Relaxed structures from a DFT study of these cases:
- triethylaluminium adsorbed on bare Ru(0001)
- the reaction AlEt3 → AlEt2* + Et* (AlEt3 = triethylaluminium) on bare Ru(0001)
- the reaction AlEt3 → AlC4H9* + C2H5* + H* (in which further bonds part too; AlEt3 = triethylaluminium) on bare Ru(0001)

They can include metastable forms and reference structures, such as a clean host or a free molecule. Learned potentials proposed many of the starting structures, and made any amorphous part.

A slab (AlC6H15Ru64), relaxed in r2SCAN+rVV10 with the first 32 atoms held:
86
Lattice="10.788 0 0 -5.394 9.3427 0 0 0 27.5" pbc="T T F"
Ru 0 1.557 6
Ru 2.697 1.557 6
Ru 5.394 1.557 6
Ru 8.091 1.557 6
Ru -1.348 3.893 6
Ru 1.348 3.893 6
Ru 4.045 3.893 6
Ru 6.743 3.893 6
Ru -2.697 6.228 6
Ru 0 6.228 6
Ru 2.697 6.228 6
Ru 5.394 6.228 6
Ru -4.045 8.564 6
Ru -1.348 8.564 6
Ru 1.348 8.564 6
Ru 4.045 8.564 6
Ru 1.348 0.779 8.126
Ru 4.045 0.779 8.126
Ru 6.743 0.779 8.126
Ru 9.44 0.779 8.126
Ru 0 3.114 8.126
Ru 2.697 3.114 8.126
Ru 5.394 3.114 8.126
Ru 8.091 3.114 8.126
Ru -1.348 5.45 8.126
Ru 1.348 5.45 8.126
Ru 4.045 5.45 8.126
Ru 6.743 5.45 8.126
Ru -2.697 7.786 8.126
Ru 0 7.786 8.126
Ru 2.697 7.786 8.126
Ru 5.394 7.786 8.126
Ru -0.003 1.567 10.228
Ru 5.382 1.565 10.248
Ru 4.041 3.885 10.244
Ru -4.042 8.56 10.235
Ru 4.041 8.563 10.247
Ru 2.69 1.557 10.26
Ru 8.085 1.556 10.258
Ru -1.352 3.896 10.255
Ru 1.348 3.888 10.257
Ru 6.744 3.899 10.253
Ru -2.7 6.225 10.254
Ru 0.004 6.231 10.272
Ru 2.695 6.231 10.252
Ru 5.391 6.231 10.257
Ru -1.352 8.566 10.251
Ru 1.347 8.565 10.251
Ru 1.264 0.738 12.287
Ru 6.76 0.804 12.293
Ru 9.455 0.776 12.302
Ru -0.026 3.114 12.3
Ru 5.432 3.128 12.281
Ru 8.087 3.115 12.3
Ru -1.353 5.447 12.298
Ru 1.318 5.461 12.295
Ru 4.052 5.46 12.307
Ru 6.759 5.462 12.294
Ru -2.72 7.772 12.294
Ru 0.003 7.77 12.308
Ru 2.697 7.8 12.298
Ru 5.405 7.811 12.296
Ru 4.103 0.758 12.403
Ru 2.692 3.179 12.421
Al 2.596 1.447 14.298
H 4.062 5.535 14.343
H 5.753 1.084 14.441
C 4.721 0.706 14.572
C 2.743 3.761 14.585
H 1.834 4.378 14.642
H -0.01 7.97 14.585
H 4.903 4.051 14.883
C 3.958 4.598 14.954
C -0.631 8.657 15.194
H -1.619 8.197 15.271
H -0.35 1.167 15.371
H 4.39 1.423 15.359
H 2.575 3.096 15.461
C 1.721 0.87 15.981
H 3.881 5.011 15.968
H -3.744 9.12 15.955
C 0.324 1.467 16.18
H 0.339 2.562 16.184
H -0.17 8.665 16.188
H 2.361 1.108 16.842
H -0.13 1.148 17.123

A slab (AlC6H15Ru64), relaxed in r2SCAN+rVV10 with the first 32 atoms held:
86
Lattice="10.788 0 0 -5.394 9.3427 0 0 0 27.5" pbc="T T F"
Ru 0 1.557 6
Ru 2.697 1.557 6
Ru 5.394 1.557 6
Ru 8.091 1.557 6
Ru -1.348 3.893 6
Ru 1.348 3.893 6
Ru 4.045 3.893 6
Ru 6.743 3.893 6
Ru -2.697 6.228 6
Ru 0 6.228 6
Ru 2.697 6.228 6
Ru 5.394 6.228 6
Ru -4.045 8.564 6
Ru -1.348 8.564 6
Ru 1.348 8.564 6
Ru 4.045 8.564 6
Ru 1.348 0.779 8.126
Ru 4.045 0.779 8.126
Ru 6.743 0.779 8.126
Ru 9.44 0.779 8.126
Ru 0 3.114 8.126
Ru 2.697 3.114 8.126
Ru 5.394 3.114 8.126
Ru 8.091 3.114 8.126
Ru -1.348 5.45 8.126
Ru 1.348 5.45 8.126
Ru 4.045 5.45 8.126
Ru 6.743 5.45 8.126
Ru -2.697 7.786 8.126
Ru 0 7.786 8.126
Ru 2.697 7.786 8.126
Ru 5.394 7.786 8.126
Ru 2.685 1.56 10.245
Ru 8.087 1.567 10.235
Ru 1.348 3.881 10.247
Ru 1.344 8.563 10.247
Ru 4.05 8.559 10.229
Ru -0.006 1.555 10.259
Ru 5.393 1.558 10.257
Ru -1.353 3.892 10.25
Ru 4.049 3.897 10.252
Ru 6.738 3.896 10.253
Ru -2.697 6.236 10.273
Ru -0.001 6.232 10.252
Ru 2.691 6.228 10.26
Ru 5.392 6.226 10.257
Ru -4.051 8.572 10.258
Ru -1.35 8.564 10.25
Ru 9.359 0.732 12.288
Ru 4.055 0.784 12.307
Ru 6.768 0.781 12.297
Ru 2.727 3.143 12.28
Ru 5.411 3.128 12.294
Ru 8.064 3.103 12.295
Ru -1.366 5.466 12.309
Ru 1.375 5.451 12.297
Ru 4.044 5.451 12.3
Ru 6.731 5.454 12.299
Ru -2.708 7.764 12.294
Ru 0.01 7.788 12.297
Ru 2.7 7.808 12.302
Ru 5.378 7.77 12.299
Ru 1.399 0.749 12.423
Ru 0.008 3.186 12.396
H 4.12 0.746 14.341
Al -0.153 1.544 14.292
H 1.134 4.524 14.405
C 0.288 3.813 14.527
H -1.203 5.417 14.517
C 1.925 0.5 14.589
H -3.398 8.747 14.649
H 3.266 2.218 14.891
C 3.261 1.127 14.957
C -0.898 4.55 15.141
H -1.78 3.916 15.249
H 0.739 3.171 15.315
H 3.462 8.576 15.435
H 1.265 0.698 15.462
H 3.582 0.846 15.969
C 9.728 1.146 16.006
H 8.764 1.667 15.999
H -0.653 4.982 16.118
H 5.032 8.417 16.201
C 4.099 8.99 16.223
H -0.497 1.568 16.851
H 3.616 8.783 17.182

A slab (AlC6H15Ru64), relaxed in r2SCAN+rVV10 with the first 32 atoms held:
86
Lattice="10.788 0 0 -5.394 9.3427 0 0 0 27.5" pbc="T T F"
Ru 0 1.557 6
Ru 2.697 1.557 6
Ru 5.394 1.557 6
Ru 8.091 1.557 6
Ru -1.348 3.893 6
Ru 1.348 3.893 6
Ru 4.045 3.893 6
Ru 6.743 3.893 6
Ru -2.697 6.228 6
Ru 0 6.228 6
Ru 2.697 6.228 6
Ru 5.394 6.228 6
Ru -4.045 8.564 6
Ru -1.348 8.564 6
Ru 1.348 8.564 6
Ru 4.045 8.564 6
Ru 1.348 0.779 8.126
Ru 4.045 0.779 8.126
Ru 6.743 0.779 8.126
Ru 9.44 0.779 8.126
Ru 0 3.114 8.126
Ru 2.697 3.114 8.126
Ru 5.394 3.114 8.126
Ru 8.091 3.114 8.126
Ru -1.348 5.45 8.126
Ru 1.348 5.45 8.126
Ru 4.045 5.45 8.126
Ru 6.743 5.45 8.126
Ru -2.697 7.786 8.126
Ru 0 7.786 8.126
Ru 2.697 7.786 8.126
Ru 5.394 7.786 8.126
Ru 8.095 1.554 10.242
Ru 6.739 3.892 10.237
Ru -2.699 6.232 10.24
Ru 0.008 6.229 10.249
Ru 2.689 6.234 10.246
Ru 5.39 6.231 10.245
Ru -0.002 1.559 10.254
Ru 2.699 1.557 10.257
Ru 5.388 1.555 10.256
Ru -1.354 3.896 10.254
Ru 1.345 3.893 10.251
Ru 4.049 3.892 10.262
Ru -4.046 8.56 10.26
Ru -1.35 8.569 10.252
Ru 1.344 8.567 10.297
Ru 4.034 8.569 10.25
Ru 1.348 0.774 12.297
Ru 4.009 0.801 12.301
Ru 9.473 0.802 12.293
Ru -0.006 3.123 12.298
Ru 2.696 3.104 12.292
Ru 5.373 3.13 12.289
Ru 8.103 3.146 12.28
Ru -1.361 5.42 12.284
Ru 1.334 5.41 12.286
Ru 4.049 5.432 12.302
Ru 6.749 5.45 12.296
Ru -2.729 7.792 12.291
Ru 5.42 7.805 12.286
Ru 6.745 0.867 12.372
Ru -0.077 7.741 12.373
Ru 2.776 7.74 12.406
H 6.734 1.979 14.197
H -0.877 6.965 14.224
Al 1.369 8.557 14.272
H 4.061 5.496 14.47
C 3.213 7.506 14.663
H 4.198 7.986 14.683
C 6.937 1.122 14.895
C -0.226 7.533 14.938
H 9.126 1.197 14.967
H 2.371 5.506 15.006
C 3.317 6.048 15.086
H -1.548 9.243 15.232
H 0.217 6.7 15.501
H 2.752 8.032 15.547
H 6.073 1.218 15.566
C 8.262 1.426 15.603
C -1.156 8.393 15.801
H 8.348 2.484 15.87
H 3.693 5.94 16.111
H -2.019 7.819 16.154
H 8.372 0.84 16.52
H -0.641 8.794 16.677

A slab (AlC6H15Ru64), relaxed in r2SCAN+rVV10 with the first 32 atoms held:
86
Lattice="10.788 0 0 -5.394 9.3427 0 0 0 27.5" pbc="T T F"
Ru 0 1.557 6
Ru 2.697 1.557 6
Ru 5.394 1.557 6
Ru 8.091 1.557 6
Ru -1.348 3.893 6
Ru 1.348 3.893 6
Ru 4.045 3.893 6
Ru 6.743 3.893 6
Ru -2.697 6.228 6
Ru 0 6.228 6
Ru 2.697 6.228 6
Ru 5.394 6.228 6
Ru -4.045 8.564 6
Ru -1.348 8.564 6
Ru 1.348 8.564 6
Ru 4.045 8.564 6
Ru 1.348 0.779 8.126
Ru 4.045 0.779 8.126
Ru 6.743 0.779 8.126
Ru 9.44 0.779 8.126
Ru 0 3.114 8.126
Ru 2.697 3.114 8.126
Ru 5.394 3.114 8.126
Ru 8.091 3.114 8.126
Ru -1.348 5.45 8.126
Ru 1.348 5.45 8.126
Ru 4.045 5.45 8.126
Ru 6.743 5.45 8.126
Ru -2.697 7.786 8.126
Ru 0 7.786 8.126
Ru 2.697 7.786 8.126
Ru 5.394 7.786 8.126
Ru 2.696 1.563 10.237
Ru 8.078 1.562 10.237
Ru -1.343 3.889 10.247
Ru 1.343 3.886 10.246
Ru -2.699 6.237 10.247
Ru 0.001 6.229 10.247
Ru 2.697 6.236 10.249
Ru 5.39 6.228 10.237
Ru -1.354 8.559 10.247
Ru 1.356 8.562 10.246
Ru -0.002 1.556 10.267
Ru 5.395 1.555 10.262
Ru 4.038 3.896 10.264
Ru 6.744 3.896 10.258
Ru -4.048 8.569 10.266
Ru 4.049 8.562 10.27
Ru 4.067 0.779 12.294
Ru 6.718 0.774 12.289
Ru 2.703 3.142 12.289
Ru 5.398 3.119 12.297
Ru 8.08 3.143 12.289
Ru -0.004 3.153 12.298
Ru -1.352 5.449 12.298
Ru 1.341 5.447 12.295
Ru 4.029 5.434 12.3
Ru 6.756 5.423 12.283
Ru -2.661 7.757 12.287
Ru 0.013 7.78 12.294
Ru 2.656 7.775 12.296
Ru 1.422 0.815 12.401
Ru 9.358 0.824 12.353
Ru 5.405 7.708 12.397
Al -5.383 9.338 14.24
H 8.42 1.191 14.282
H 3.965 0.631 14.556
H 6.392 6.625 14.616
C 1.82 1 14.713
H 1.962 2.085 14.676
H 4.135 5.659 14.68
C 5.543 7.304 14.741
C 9.222 0.928 15.022
H -2.344 8.549 15.042
C 3.096 0.295 15.153
H -0.657 2.908 15.193
H 3.404 7.162 15.219
C 4.32 6.568 15.275
H 8.692 0.189 15.636
H 1.119 0.954 15.587
H 5.946 7.931 15.583
C -1.241 2.206 15.8
H 8.64 2.736 16.106
H 3.358 0.525 16.193
H 4.455 6.234 16.31
H -0.66 1.994 16.702

A slab (AlC6H15Ru64), relaxed in r2SCAN+rVV10 with the first 32 atoms held:
86
Lattice="10.788 0 0 -5.394 9.3427 0 0 0 27.5" pbc="T T F"
Ru 0 1.557 6
Ru 2.697 1.557 6
Ru 5.394 1.557 6
Ru 8.091 1.557 6
Ru -1.348 3.893 6
Ru 1.348 3.893 6
Ru 4.045 3.893 6
Ru 6.743 3.893 6
Ru -2.697 6.228 6
Ru 0 6.228 6
Ru 2.697 6.228 6
Ru 5.394 6.228 6
Ru -4.045 8.564 6
Ru -1.348 8.564 6
Ru 1.348 8.564 6
Ru 4.045 8.564 6
Ru 1.348 0.779 8.126
Ru 4.045 0.779 8.126
Ru 6.743 0.779 8.126
Ru 9.44 0.779 8.126
Ru 0 3.114 8.126
Ru 2.697 3.114 8.126
Ru 5.394 3.114 8.126
Ru 8.091 3.114 8.126
Ru -1.348 5.45 8.126
Ru 1.348 5.45 8.126
Ru 4.045 5.45 8.126
Ru 6.743 5.45 8.126
Ru -2.697 7.786 8.126
Ru 0 7.786 8.126
Ru 2.697 7.786 8.126
Ru 5.394 7.786 8.126
Ru 0.006 1.552 10.231
Ru 2.69 1.554 10.23
Ru 5.403 1.559 10.222
Ru -0.006 6.231 10.243
Ru 5.387 6.222 10.25
Ru -1.354 8.563 10.248
Ru 8.087 1.557 10.255
Ru -1.353 3.898 10.266
Ru 1.35 3.894 10.257
Ru 4.039 3.894 10.251
Ru 6.744 3.893 10.259
Ru -2.701 6.231 10.251
Ru 2.69 6.228 10.255
Ru -4.045 8.573 10.264
Ru 1.344 8.563 10.254
Ru 4.042 8.559 10.256
Ru 4.069 0.813 12.277
Ru 6.714 0.775 12.298
Ru 9.447 0.781 12.324
Ru 0.008 3.145 12.315
Ru 2.71 3.112 12.3
Ru 5.384 3.104 12.296
Ru 8.057 3.125 12.292
Ru -1.351 5.441 12.29
Ru 4.028 5.44 12.301
Ru 6.724 5.414 12.286
Ru 1.345 5.472 12.297
Ru 5.36 7.74 12.285
Ru 0.014 7.789 12.307
Ru 2.677 7.769 12.298
Ru 1.275 0.797 12.426
Ru -2.716 7.744 12.401
H 9.7 0.74 14.16
C 0.062 0.971 14.228
Al 2.935 0.038 14.337
H -0.143 3.209 14.336
H -2.396 6.28 14.333
C -2.7 7.268 14.713
H 0.288 0.164 14.935
C 0.147 2.312 14.946
H 5.943 6.896 14.883
H 1.156 2.512 15.305
H -1.849 7.503 15.374
C -3.983 7.102 15.53
H -0.555 2.368 15.787
H 5.446 0.833 15.88
C 3.276 0.793 16.126
H 3.166 1.88 16.055
H -4.22 7.989 16.122
H 6.891 6.264 16.23
C 4.703 0.467 16.594
H -0.526 8.733 16.7
H 2.545 0.457 16.871
H 4.927 0.919 17.564

A slab (AlC6H15Ru64), relaxed in r2SCAN+rVV10 with the first 32 atoms held:
86
Lattice="10.788 0 0 -5.394 9.3427 0 0 0 27.5" pbc="T T F"
Ru 0 1.557 6
Ru 2.697 1.557 6
Ru 5.394 1.557 6
Ru 8.091 1.557 6
Ru -1.348 3.893 6
Ru 1.348 3.893 6
Ru 4.045 3.893 6
Ru 6.743 3.893 6
Ru -2.697 6.228 6
Ru 0 6.228 6
Ru 2.697 6.228 6
Ru 5.394 6.228 6
Ru -4.045 8.564 6
Ru -1.348 8.564 6
Ru 1.348 8.564 6
Ru 4.045 8.564 6
Ru 1.348 0.779 8.126
Ru 4.045 0.779 8.126
Ru 6.743 0.779 8.126
Ru 9.44 0.779 8.126
Ru 0 3.114 8.126
Ru 2.697 3.114 8.126
Ru 5.394 3.114 8.126
Ru 8.091 3.114 8.126
Ru -1.348 5.45 8.126
Ru 1.348 5.45 8.126
Ru 4.045 5.45 8.126
Ru 6.743 5.45 8.126
Ru -2.697 7.786 8.126
Ru 0 7.786 8.126
Ru 2.697 7.786 8.126
Ru 5.394 7.786 8.126
Ru 2.697 1.547 10.224
Ru -1.347 3.899 10.247
Ru 1.348 3.898 10.243
Ru 4.045 3.901 10.243
Ru 6.739 3.897 10.249
Ru 0.002 6.227 10.245
Ru 5.391 6.228 10.242
Ru -0.005 1.563 10.253
Ru 5.391 1.563 10.25
Ru 8.089 1.564 10.251
Ru -2.695 6.228 10.272
Ru 2.691 6.228 10.26
Ru -4.05 8.566 10.263
Ru -1.353 8.567 10.263
Ru 1.353 8.572 10.252
Ru 4.04 8.568 10.253
Ru 1.349 0.799 12.299
Ru 4.033 0.805 12.294
Ru 6.745 0.814 12.294
Ru 9.432 0.79 12.299
Ru -0.007 3.103 12.299
Ru 2.696 3.071 12.273
Ru 5.393 3.095 12.299
Ru 8.092 3.117 12.299
Ru -1.374 5.446 12.295
Ru 6.76 5.448 12.311
Ru -2.709 7.798 12.298
Ru -0.011 7.807 12.306
Ru 2.694 7.84 12.283
Ru 5.415 7.811 12.29
Ru 1.303 5.475 12.425
Ru 4.078 5.49 12.402
Al 2.751 4.53 14.325
H 4.577 7.093 14.435
H -0.035 7.818 14.367
H 6.551 5.584 14.585
C 0.84 5.797 14.602
C 4.413 6.01 14.582
H -0.15 5.324 14.65
H 1.677 7.815 14.878
C 0.732 7.269 14.971
C 5.655 5.377 15.201
H 1.571 1.78 15.309
H 5.579 4.291 15.287
H 3.632 6.076 15.376
H 1.321 5.313 15.483
H 3.739 2.841 15.942
C 2.821 3.437 15.974
H 0.36 7.413 15.994
C 1.613 2.506 16.128
H 0.663 3.051 16.108
H 5.878 5.789 16.192
H 2.913 4.086 16.856
H 1.643 1.943 17.066

A slab (AlC6H15Ru64), relaxed in r2SCAN+rVV10 with the first 32 atoms held:
86
Lattice="10.788 0 0 -5.394 9.3427 0 0 0 27.5" pbc="T T F"
Ru 0 1.557 6
Ru 2.697 1.557 6
Ru 5.394 1.557 6
Ru 8.091 1.557 6
Ru -1.348 3.893 6
Ru 1.348 3.893 6
Ru 4.045 3.893 6
Ru 6.743 3.893 6
Ru -2.697 6.228 6
Ru 0 6.228 6
Ru 2.697 6.228 6
Ru 5.394 6.228 6
Ru -4.045 8.564 6
Ru -1.348 8.564 6
Ru 1.348 8.564 6
Ru 4.045 8.564 6
Ru 1.348 0.779 8.126
Ru 4.045 0.779 8.126
Ru 6.743 0.779 8.126
Ru 9.44 0.779 8.126
Ru 0 3.114 8.126
Ru 2.697 3.114 8.126
Ru 5.394 3.114 8.126
Ru 8.091 3.114 8.126
Ru -1.348 5.45 8.126
Ru 1.348 5.45 8.126
Ru 4.045 5.45 8.126
Ru 6.743 5.45 8.126
Ru -2.697 7.786 8.126
Ru 0 7.786 8.126
Ru 2.697 7.786 8.126
Ru 5.394 7.786 8.126
Ru 0.007 1.554 10.234
Ru 2.69 1.567 10.245
Ru 5.401 1.551 10.241
Ru 8.09 1.555 10.243
Ru -1.351 3.902 10.228
Ru 2.709 6.215 10.247
Ru -1.355 8.56 10.232
Ru 1.339 8.568 10.242
Ru 1.349 3.895 10.269
Ru 4.034 3.905 10.251
Ru 6.745 3.896 10.256
Ru -2.699 6.238 10.259
Ru -0.005 6.233 10.263
Ru 5.391 6.229 10.257
Ru -4.045 8.554 10.258
Ru 4.054 8.562 10.254
Ru 1.303 0.76 12.294
Ru 4.038 0.774 12.307
Ru 6.772 0.807 12.283
Ru 9.443 0.794 12.293
Ru -0.073 3.065 12.298
Ru 5.429 3.136 12.295
Ru 8.117 3.11 12.295
Ru -1.385 5.431 12.308
Ru 4.086 5.449 12.304
Ru 6.749 5.46 12.298
Ru -2.694 7.77 12.296
Ru 0.06 7.759 12.334
Ru 2.694 7.807 12.312
Ru 5.413 7.779 12.303
Ru 2.794 3.035 12.425
Ru 1.346 5.487 12.414
C 1.232 7.191 14.021
H 3.966 0.977 14.141
H 1.427 6.033 14.192
H 2.305 7.594 14.187
C 3.523 2.062 14.251
Al 1.229 3.64 14.267
H 5.485 3.104 14.442
H 2.719 1.765 14.939
C 4.586 2.824 15.037
H -0.536 7.231 15.287
C 0.491 7.598 15.303
H 4.189 3.762 15.428
H 0.459 8.687 15.37
H 4.985 2.23 15.869
C 1.118 3.824 16.222
H -0.784 4.912 16.2
H 0.99 7.211 16.198
H -0.96 3.185 16.427
H 1.749 4.664 16.537
H 1.54 2.939 16.711
C -0.331 4.041 16.682
H -0.399 4.194 17.763

A slab (AlC6H15Ru64), relaxed in r2SCAN+rVV10 with the first 32 atoms held:
86
Lattice="10.788 0 0 -5.394 9.3427 0 0 0 27.5" pbc="T T F"
Ru 0 1.557 6
Ru 2.697 1.557 6
Ru 5.394 1.557 6
Ru 8.091 1.557 6
Ru -1.348 3.893 6
Ru 1.349 3.893 6
Ru 4.046 3.893 6
Ru 6.743 3.893 6
Ru -2.697 6.229 6
Ru 0 6.229 6
Ru 2.697 6.229 6
Ru 5.394 6.229 6
Ru -4.045 8.564 6
Ru -1.348 8.564 6
Ru 1.349 8.564 6
Ru 4.046 8.564 6
Ru 1.349 0.779 8.126
Ru 4.045 0.779 8.126
Ru 6.743 0.779 8.126
Ru 9.44 0.779 8.126
Ru 0 3.114 8.126
Ru 2.697 3.114 8.126
Ru 5.394 3.114 8.126
Ru 8.091 3.114 8.126
Ru -1.348 5.45 8.126
Ru 1.349 5.45 8.126
Ru 4.046 5.45 8.126
Ru 6.743 5.45 8.126
Ru -2.697 7.786 8.126
Ru 0 7.786 8.126
Ru 2.697 7.786 8.126
Ru 5.394 7.786 8.126
Ru 5.39 1.546 10.229
Ru 8.089 1.566 10.244
Ru 6.744 3.899 10.228
Ru -2.699 6.224 10.227
Ru 2.693 6.231 10.215
Ru -1.349 8.566 10.247
Ru -0.002 1.56 10.255
Ru 2.697 1.562 10.251
Ru -1.354 3.891 10.256
Ru 1.35 3.898 10.261
Ru 4.041 3.916 10.252
Ru 0.001 6.229 10.259
Ru 5.385 6.218 10.265
Ru -4.052 8.57 10.251
Ru 1.346 8.565 10.253
Ru 4.04 8.566 10.267
Ru 1.323 0.799 12.294
Ru 4.053 0.77 12.308
Ru 6.748 0.775 12.289
Ru 9.436 0.801 12.297
Ru 0.002 3.097 12.293
Ru 2.662 3.081 12.32
Ru 5.399 3.084 12.296
Ru 8.085 3.099 12.304
Ru -1.323 5.43 12.299
Ru 1.333 5.432 12.322
Ru -2.699 7.78 12.308
Ru -0.016 7.835 12.28
Ru 2.689 7.835 12.327
Ru 5.382 7.841 12.284
Ru 6.804 5.516 12.409
Ru 4.046 5.477 12.531
H 4.166 2.345 13.404
C 2.647 6.286 13.972
H -2.913 7.616 14.14
H 1.632 5.809 14.216
C -3.263 6.499 14.236
H 2.543 7.398 14.232
Al 5.607 4.402 14.328
H -1.216 5.61 14.363
C 3.74 5.641 14.715
H 6.709 6.72 14.941
C -2.123 5.812 14.984
H 3.404 4.78 15.297
H 4.33 6.337 15.318
H -2.422 4.847 15.39
H 6.368 1.765 15.789
H 7.817 2.739 15.76
H -1.737 6.438 15.799
C 5.984 3.874 16.187
C 6.857 2.615 16.272
H 5.024 3.686 16.684
H 6.442 4.701 16.744
H 7.072 2.332 17.306

A slab (AlC6H15Ru64), relaxed in r2SCAN+rVV10 with the first 32 atoms held:
86
Lattice="10.788 0 0 -5.394 9.3427 0 0 0 27.5" pbc="T T F"
Ru 0 1.557 6
Ru 2.697 1.557 6
Ru 5.394 1.557 6
Ru 8.091 1.557 6
Ru -1.348 3.893 6
Ru 1.348 3.893 6
Ru 4.045 3.893 6
Ru 6.743 3.893 6
Ru -2.697 6.228 6
Ru 0 6.228 6
Ru 2.697 6.228 6
Ru 5.394 6.228 6
Ru -4.045 8.564 6
Ru -1.348 8.564 6
Ru 1.348 8.564 6
Ru 4.045 8.564 6
Ru 1.348 0.779 8.126
Ru 4.045 0.779 8.126
Ru 6.743 0.779 8.126
Ru 9.44 0.779 8.126
Ru 0 3.114 8.126
Ru 2.697 3.114 8.126
Ru 5.394 3.114 8.126
Ru 8.091 3.114 8.126
Ru -1.348 5.45 8.126
Ru 1.348 5.45 8.126
Ru 4.045 5.45 8.126
Ru 6.743 5.45 8.126
Ru -2.697 7.786 8.126
Ru 0 7.786 8.126
Ru 2.697 7.786 8.126
Ru 5.394 7.786 8.126
Ru 5.395 1.542 10.227
Ru 2.697 1.561 10.244
Ru 8.088 1.568 10.244
Ru 6.751 3.901 10.229
Ru -2.701 6.222 10.225
Ru 2.693 6.23 10.216
Ru -0.001 1.558 10.257
Ru -1.359 3.89 10.258
Ru 1.352 3.897 10.265
Ru 4.038 3.919 10.25
Ru 0.001 6.228 10.257
Ru 5.385 6.214 10.267
Ru -4.052 8.57 10.251
Ru -1.352 8.573 10.257
Ru 1.349 8.568 10.26
Ru 4.042 8.565 10.268
Ru 1.335 0.803 12.294
Ru 4.051 0.771 12.289
Ru 6.75 0.759 12.291
Ru 9.433 0.801 12.301
Ru -0.006 3.1 12.293
Ru 2.663 3.079 12.296
Ru 5.367 3.055 12.306
Ru 8.109 3.1 12.304
Ru -1.326 5.431 12.299
Ru 1.331 5.43 12.324
Ru -2.703 7.781 12.308
Ru -0.017 7.835 12.279
Ru 2.694 7.83 12.326
Ru 5.386 7.836 12.286
Ru 6.808 5.524 12.415
Ru 4.044 5.463 12.528
H 5.096 2.608 13.892
C 2.648 6.264 13.972
H -2.901 7.645 14.134
H 1.626 5.794 14.21
C -3.235 6.52 14.225
H 2.558 7.373 14.239
Al 5.631 4.384 14.334
H -1.173 5.655 14.338
C 3.732 5.598 14.708
H 6.736 6.725 14.933
C -2.083 5.845 14.963
H 3.391 4.729 15.276
H 4.329 6.278 15.322
H -2.368 4.878 15.372
H 7.88 2.82 15.795
H -1.694 6.476 15.772
H 6.425 1.866 15.957
C 6.073 4.004 16.215
C 6.941 2.745 16.354
H 6.556 4.86 16.701
H 5.133 3.856 16.76
H 7.198 2.533 17.395

A slab (AlC6H15Ru64), relaxed in r2SCAN+rVV10 with the first 32 atoms held:
86
Lattice="10.788 0 0 -5.394 9.3427 0 0 0 27.5" pbc="T T F"
Ru 0 1.557 6
Ru 2.697 1.557 6
Ru 5.394 1.557 6
Ru 8.091 1.557 6
Ru -1.348 3.893 6
Ru 1.349 3.893 6
Ru 4.046 3.893 6
Ru 6.743 3.893 6
Ru -2.697 6.229 6
Ru 0 6.229 6
Ru 2.697 6.229 6
Ru 5.394 6.229 6
Ru -4.045 8.564 6
Ru -1.348 8.564 6
Ru 1.349 8.564 6
Ru 4.046 8.564 6
Ru 1.349 0.779 8.126
Ru 4.045 0.779 8.126
Ru 6.743 0.779 8.126
Ru 9.44 0.779 8.126
Ru 0 3.114 8.126
Ru 2.697 3.114 8.126
Ru 5.394 3.114 8.126
Ru 8.091 3.114 8.126
Ru -1.348 5.45 8.126
Ru 1.349 5.45 8.126
Ru 4.046 5.45 8.126
Ru 6.743 5.45 8.126
Ru -2.697 7.786 8.126
Ru 0 7.786 8.126
Ru 2.697 7.786 8.126
Ru 5.394 7.786 8.126
Ru 8.09 1.569 10.244
Ru -1.354 3.892 10.247
Ru 1.355 3.884 10.231
Ru 6.75 3.89 10.244
Ru -0.006 6.242 10.23
Ru 2.684 6.224 10.246
Ru 5.379 6.234 10.242
Ru 4.041 8.553 10.243
Ru 0.001 1.563 10.253
Ru 2.699 1.552 10.259
Ru 5.389 1.557 10.272
Ru 4.038 3.903 10.259
Ru -2.694 6.231 10.254
Ru -4.041 8.569 10.252
Ru -1.353 8.572 10.259
Ru 1.351 8.557 10.258
Ru 1.363 0.788 12.297
Ru 4.022 0.767 12.301
Ru 6.72 0.785 12.302
Ru 9.438 0.767 12.317
Ru 0.008 3.138 12.298
Ru 2.673 3.112 12.302
Ru 5.386 3.099 12.301
Ru 8.116 3.133 12.286
Ru -1.327 5.449 12.297
Ru 1.27 5.409 12.292
Ru 6.728 5.462 12.317
Ru -2.683 7.798 12.297
Ru -0.017 7.772 12.302
Ru 5.435 7.813 12.282
Ru 4.137 5.428 12.418
Ru 2.722 7.881 12.418
H 9.333 0.543 14.16
C 5.328 5.289 14.242
H 6.481 5.481 14.161
C 3.199 8.981 14.24
Al 2.502 6.115 14.26
H 6.73 0.844 14.427
H 5.444 3.073 14.427
H 5.117 6.139 14.905
H 3.83 8.374 14.902
C 7.409 0.193 15.027
C 5.219 3.986 15.027
H 4.21 3.836 15.416
H 1.382 8.736 15.415
H 7.732 0.833 15.857
H 5.935 3.947 15.857
C 2.368 6.038 16.224
H 2.249 4.969 16.448
H 1.382 6.469 16.447
H 4.407 6.202 16.998
H 3.528 7.725 16.996
C 3.422 6.648 17.151
H 3.166 6.502 18.204
